Relaxed surfaces of ZrN (Fm-3m)

Miller indices refer to the conventional cell with roughly a = 4.6 Å. A slab's termination, or an adsorbate's site, needn't be the most stable one. Unless it was free, the lattice is the bulk crystal's, which may come from another functional.

A (100) slab (6 N and 6 Zr atoms), relaxed in r2SCAN+rVV10:
12
Lattice="3.2366 0 0 0 3.2366 0 0 0 26.4431" pbc="T T F"
N 1.618 1.618 7.448
Zr 0 0 7.624
N 0 0 9.761
Zr 1.618 1.618 9.819
Zr 0 0 12.037
N 1.618 1.618 12.13
N 0 0 14.313
Zr 1.618 1.618 14.406
Zr 0 0 16.624
N 1.618 1.618 16.682
Zr 1.618 1.618 18.819
N 0 0 18.995

A (100) slab with Zr2 beyond the crystal's formula (5 N and 7 Zr atoms), relaxed in r2SCAN+rVV10:
12
Lattice="3.2366 0 0 0 3.2366 0 0 0 28.7318" pbc="T T F"
Zr 0 0 7.602
N 0 0 9.831
Zr 1.618 1.618 9.761
Zr 0 0 12.05
N 1.618 1.618 12.061
N 0 0 14.366
Zr 1.618 1.618 14.366
Zr 0 0 16.681
N 1.618 1.618 16.67
N 0 0 18.901
Zr 1.618 1.618 18.97
Zr 0 0 21.13
